Relaxed structures from a DFT study of OBO adsorbed on Ir(211)

They can include metastable forms and reference structures, such as a clean host or a free molecule. Learned potentials proposed many of the starting structures, and made any amorphous part.

A slab (BIr72O2), relaxed in rev-vdW-DF2 with the first 36 atoms held:
75
Lattice="10.5678 0 0 -2.1136 10.3543 0 0 0 25" pbc="T T F"
Ir 9.511 0.863 6
Ir 7.397 2.589 6
Ir 5.284 4.314 6
Ir 3.17 6.04 6
Ir 1.057 7.766 6
Ir -1.057 9.492 6
Ir 3.523 0 6.788
Ir 1.409 1.726 6.788
Ir -0.705 3.451 6.788
Ir 7.75 5.177 6.788
Ir 5.636 6.903 6.788
Ir 3.523 8.629 6.788
Ir 5.988 0.863 7.575
Ir 3.875 2.589 7.575
Ir 1.761 4.314 7.575
Ir -0.352 6.04 7.575
Ir 8.102 7.766 7.575
Ir 5.988 9.492 7.575
Ir 0 0 8.363
Ir 8.454 1.726 8.363
Ir 6.341 3.451 8.363
Ir 4.227 5.177 8.363
Ir 2.114 6.903 8.363
Ir 0 8.629 8.363
Ir 2.466 0.863 9.151
Ir 0.352 2.589 9.151
Ir 8.806 4.314 9.151
Ir 6.693 6.04 9.151
Ir 4.579 7.766 9.151
Ir 2.466 9.492 9.151
Ir 7.045 0 9.938
Ir 4.932 1.726 9.938
Ir 2.818 3.451 9.938
Ir 0.705 5.177 9.938
Ir -1.409 6.903 9.938
Ir 7.045 8.629 9.938
Ir 9.497 0.845 10.717
Ir 7.384 2.564 10.716
Ir 5.264 4.29 10.719
Ir 3.15 6.022 10.716
Ir 1.042 7.748 10.717
Ir -1.071 9.475 10.719
Ir 1.392 1.702 11.456
Ir 9.847 3.43 11.451
Ir 7.727 5.148 11.456
Ir 5.613 6.875 11.456
Ir 3.505 8.608 11.451
Ir 1.389 10.333 11.456
Ir 5.977 0.885 12.28
Ir 3.879 2.593 12.303
Ir 1.786 4.308 12.28
Ir -0.339 6.045 12.255
Ir 8.109 7.775 12.251
Ir 5.991 9.505 12.255
Ir 8.464 1.733 13.147
Ir 6.346 3.457 13.127
Ir 4.231 5.184 13.127
Ir 2.119 6.913 13.147
Ir 0.007 0.004 13.152
Ir 0.003 8.636 13.152
Ir 2.452 0.846 13.778
Ir 0.333 2.58 13.769
Ir 8.789 4.306 13.771
Ir 6.69 6.036 13.773
Ir 4.575 7.747 13.771
Ir 2.461 9.471 13.769
Ir 0.615 5.128 14.494
Ir 9.102 6.834 14.498
Ir 6.989 8.56 14.498
Ir 4.901 10.257 14.494
Ir 4.939 1.634 14.562
Ir 2.727 3.441 14.562
B 4.08 2.839 16.435
O 5.093 2.046 16.609
O 3.101 3.674 16.608

A slab (BIr72O2), relaxed in rev-vdW-DF2 with the first 36 atoms held:
75
Lattice="10.5678 0 0 -2.1136 10.3543 0 0 0 25" pbc="T T F"
Ir 9.511 0.863 6
Ir 7.397 2.589 6
Ir 5.284 4.314 6
Ir 3.17 6.04 6
Ir 1.057 7.766 6
Ir -1.057 9.492 6
Ir 3.523 0 6.788
Ir 1.409 1.726 6.788
Ir -0.705 3.451 6.788
Ir 7.75 5.177 6.788
Ir 5.636 6.903 6.788
Ir 3.523 8.629 6.788
Ir 5.988 0.863 7.575
Ir 3.875 2.589 7.575
Ir 1.761 4.314 7.575
Ir -0.352 6.04 7.575
Ir 8.102 7.766 7.575
Ir 5.988 9.492 7.575
Ir 0 0 8.363
Ir 8.454 1.726 8.363
Ir 6.341 3.451 8.363
Ir 4.227 5.177 8.363
Ir 2.114 6.903 8.363
Ir 0 8.629 8.363
Ir 2.466 0.863 9.151
Ir 0.352 2.589 9.151
Ir 8.806 4.314 9.151
Ir 6.693 6.04 9.151
Ir 4.579 7.766 9.151
Ir 2.466 9.492 9.151
Ir 7.045 0 9.938
Ir 4.932 1.726 9.938
Ir 2.818 3.451 9.938
Ir 0.705 5.177 9.938
Ir -1.409 6.903 9.938
Ir 7.045 8.629 9.938
Ir 9.497 0.844 10.717
Ir 7.383 2.564 10.716
Ir 5.264 4.29 10.719
Ir 3.149 6.021 10.716
Ir 1.042 7.748 10.717
Ir -1.071 9.474 10.718
Ir 1.391 1.702 11.455
Ir 9.846 3.429 11.451
Ir 7.726 5.148 11.456
Ir 5.612 6.874 11.456
Ir 3.504 8.607 11.451
Ir 1.389 10.332 11.455
Ir 5.976 0.885 12.28
Ir 3.878 2.593 12.303
Ir 1.785 4.307 12.28
Ir -0.34 6.044 12.255
Ir 8.109 7.774 12.251
Ir 5.99 9.504 12.255
Ir 8.463 1.732 13.146
Ir 6.346 3.456 13.128
Ir 4.23 5.183 13.128
Ir 2.118 6.913 13.146
Ir 0.006 0.003 13.152
Ir 0.002 8.635 13.152
Ir 2.451 0.845 13.777
Ir 0.333 2.579 13.768
Ir 8.788 4.306 13.771
Ir 6.689 6.035 13.773
Ir 4.574 7.746 13.771
Ir 2.46 9.47 13.768
Ir 0.614 5.127 14.494
Ir 9.101 6.833 14.497
Ir 6.988 8.558 14.498
Ir 4.9 10.256 14.494
Ir 4.939 1.633 14.563
Ir 2.726 3.44 14.563
B 4.08 2.84 16.437
O 5.095 2.048 16.609
O 3.103 3.676 16.608

A slab (BIr72O2), relaxed in rev-vdW-DF2 with the first 36 atoms held:
75
Lattice="10.5678 0 0 -2.1136 10.3543 0 0 0 25" pbc="T T F"
Ir 9.511 0.863 6
Ir 7.397 2.589 6
Ir 5.284 4.314 6
Ir 3.17 6.04 6
Ir 1.057 7.766 6
Ir -1.057 9.492 6
Ir 3.523 0 6.788
Ir 1.409 1.726 6.788
Ir -0.705 3.451 6.788
Ir 7.75 5.177 6.788
Ir 5.636 6.903 6.788
Ir 3.523 8.629 6.788
Ir 5.988 0.863 7.575
Ir 3.875 2.589 7.575
Ir 1.761 4.314 7.575
Ir -0.352 6.04 7.575
Ir 8.102 7.766 7.575
Ir 5.988 9.492 7.575
Ir 0 0 8.363
Ir 8.454 1.726 8.363
Ir 6.341 3.451 8.363
Ir 4.227 5.177 8.363
Ir 2.114 6.903 8.363
Ir 0 8.629 8.363
Ir 2.466 0.863 9.151
Ir 0.352 2.589 9.151
Ir 8.806 4.314 9.151
Ir 6.693 6.04 9.151
Ir 4.579 7.766 9.151
Ir 2.466 9.492 9.151
Ir 7.045 0 9.938
Ir 4.932 1.726 9.938
Ir 2.818 3.451 9.938
Ir 0.705 5.177 9.938
Ir -1.409 6.903 9.938
Ir 7.045 8.629 9.938
Ir 9.499 0.842 10.715
Ir 7.39 2.564 10.7
Ir 5.272 4.3 10.725
Ir 3.148 6.028 10.7
Ir 1.039 7.75 10.715
Ir -1.068 9.478 10.709
Ir 1.388 1.7 11.457
Ir 9.844 3.424 11.451
Ir 7.718 5.15 11.475
Ir 5.616 6.867 11.475
Ir 3.499 8.604 11.45
Ir 1.388 10.329 11.456
Ir 3.87 2.584 12.244
Ir -0.351 6.048 12.249
Ir 5.996 9.496 12.249
Ir 5.977 0.884 12.263
Ir 1.784 4.308 12.263
Ir 8.093 7.755 12.272
Ir 0.001 0.004 13.143
Ir 8.448 1.73 13.124
Ir 2.118 6.898 13.125
Ir 0.003 8.631 13.143
Ir 6.341 3.446 13.164
Ir 4.22 5.178 13.158
Ir 2.436 0.827 13.77
Ir 0.351 2.573 13.776
Ir 8.828 4.293 13.774
Ir 6.709 6.061 13.842
Ir 4.554 7.783 13.773
Ir 2.45 9.487 13.776
Ir 0.649 5.107 14.496
Ir 9.155 6.837 14.504
Ir 6.98 8.613 14.504
Ir 4.873 10.286 14.496
Ir 4.929 1.622 14.552
Ir 2.718 3.429 14.551
B 5.3 4.318 15.062
O 6.053 5.257 15.648
O 4.492 3.343 15.697

A slab (BIr72O2), relaxed in rev-vdW-DF2 with the first 36 atoms held:
75
Lattice="10.5678 0 0 -2.1136 10.3543 0 0 0 25" pbc="T T F"
Ir 9.511 0.863 6
Ir 7.397 2.589 6
Ir 5.284 4.314 6
Ir 3.17 6.04 6
Ir 1.057 7.766 6
Ir -1.057 9.492 6
Ir 3.523 0 6.788
Ir 1.409 1.726 6.788
Ir -0.705 3.451 6.788
Ir 7.75 5.177 6.788
Ir 5.636 6.903 6.788
Ir 3.523 8.629 6.788
Ir 5.988 0.863 7.575
Ir 3.875 2.589 7.575
Ir 1.761 4.314 7.575
Ir -0.352 6.04 7.575
Ir 8.102 7.766 7.575
Ir 5.988 9.492 7.575
Ir 0 0 8.363
Ir 8.454 1.726 8.363
Ir 6.341 3.451 8.363
Ir 4.227 5.177 8.363
Ir 2.114 6.903 8.363
Ir 0 8.629 8.363
Ir 2.466 0.863 9.151
Ir 0.352 2.589 9.151
Ir 8.806 4.314 9.151
Ir 6.693 6.04 9.151
Ir 4.579 7.766 9.151
Ir 2.466 9.492 9.151
Ir 7.045 0 9.938
Ir 4.932 1.726 9.938
Ir 2.818 3.451 9.938
Ir 0.705 5.177 9.938
Ir -1.409 6.903 9.938
Ir 7.045 8.629 9.938
Ir 9.501 0.849 10.716
Ir 7.386 2.568 10.713
Ir 5.275 4.287 10.704
Ir 3.154 6.023 10.718
Ir 1.043 7.754 10.707
Ir -1.073 9.474 10.717
Ir 7.728 5.152 11.447
Ir 1.386 1.696 11.454
Ir 9.843 3.426 11.456
Ir 5.6 6.867 11.47
Ir 3.512 8.593 11.482
Ir 1.39 10.333 11.455
Ir 5.992 0.87 12.248
Ir -0.346 6.044 12.247
Ir 3.868 2.607 12.266
Ir 1.768 4.314 12.26
Ir 8.096 7.773 12.251
Ir 5.981 9.476 12.268
Ir 10.564 0.005 13.135
Ir 8.454 1.726 13.135
Ir 6.348 3.458 13.139
Ir 2.084 6.915 13.106
Ir -0.004 8.633 13.135
Ir 4.215 5.18 13.191
Ir 2.459 0.866 13.785
Ir 0.358 2.572 13.782
Ir 8.786 4.296 13.771
Ir 6.718 6.024 13.774
Ir 4.58 7.764 13.845
Ir 2.44 9.491 13.774
Ir 4.901 1.642 14.497
Ir 0.602 5.122 14.494
Ir 9.111 6.838 14.496
Ir 7.028 8.572 14.506
Ir 4.871 10.324 14.502
Ir 2.769 3.388 14.555
B 3.889 5.66 15.352
O 4.183 6.915 15.697
O 3.408 4.592 16.03

A slab (BIr72O2), relaxed in rev-vdW-DF2 with the first 36 atoms held:
75
Lattice="10.5678 0 0 -2.1136 10.3543 0 0 0 25" pbc="T T F"
Ir 9.511 0.863 6
Ir 7.397 2.589 6
Ir 5.284 4.314 6
Ir 3.17 6.04 6
Ir 1.057 7.766 6
Ir -1.057 9.492 6
Ir 3.523 0 6.788
Ir 1.409 1.726 6.788
Ir -0.705 3.451 6.788
Ir 7.75 5.177 6.788
Ir 5.636 6.903 6.788
Ir 3.523 8.629 6.788
Ir 5.988 0.863 7.575
Ir 3.875 2.589 7.575
Ir 1.761 4.314 7.575
Ir -0.352 6.04 7.575
Ir 8.102 7.766 7.575
Ir 5.988 9.492 7.575
Ir 0 0 8.363
Ir 8.454 1.726 8.363
Ir 6.341 3.451 8.363
Ir 4.227 5.177 8.363
Ir 2.114 6.903 8.363
Ir 0 8.629 8.363
Ir 2.466 0.863 9.151
Ir 0.352 2.589 9.151
Ir 8.806 4.314 9.151
Ir 6.693 6.04 9.151
Ir 4.579 7.766 9.151
Ir 2.466 9.492 9.151
Ir 7.045 0 9.938
Ir 4.932 1.726 9.938
Ir 2.818 3.451 9.938
Ir 0.705 5.177 9.938
Ir -1.409 6.903 9.938
Ir 7.045 8.629 9.938
Ir 9.5 0.849 10.709
Ir 7.385 2.568 10.715
Ir 5.276 4.29 10.7
Ir 3.159 6.025 10.725
Ir 1.034 7.753 10.7
Ir -1.075 9.476 10.715
Ir 1.387 1.7 11.457
Ir 9.843 3.425 11.457
Ir 7.73 5.15 11.45
Ir 5.605 6.875 11.475
Ir 3.503 8.592 11.475
Ir 1.386 10.33 11.45
Ir 5.996 0.867 12.249
Ir 1.756 4.308 12.243
Ir 8.104 7.774 12.25
Ir 3.864 2.61 12.263
Ir -0.33 6.033 12.263
Ir 5.979 9.48 12.272
Ir 0.003 0.002 13.143
Ir 8.455 1.729 13.143
Ir 6.334 3.455 13.124
Ir 0.004 8.623 13.124
Ir 4.227 5.171 13.167
Ir 2.105 6.904 13.157
Ir 2.45 0.857 13.775
Ir 0.322 2.551 13.77
Ir 8.805 4.298 13.775
Ir 6.715 6.019 13.773
Ir 4.595 7.786 13.843
Ir 2.441 9.508 13.773
Ir 4.872 1.657 14.496
Ir 9.103 6.831 14.496
Ir 7.042 8.562 14.504
Ir 4.867 10.338 14.504
Ir 2.815 3.346 14.551
Ir 0.604 5.154 14.551
B 3.189 6.038 15.061
O 3.936 6.983 15.648
O 2.378 5.066 15.698
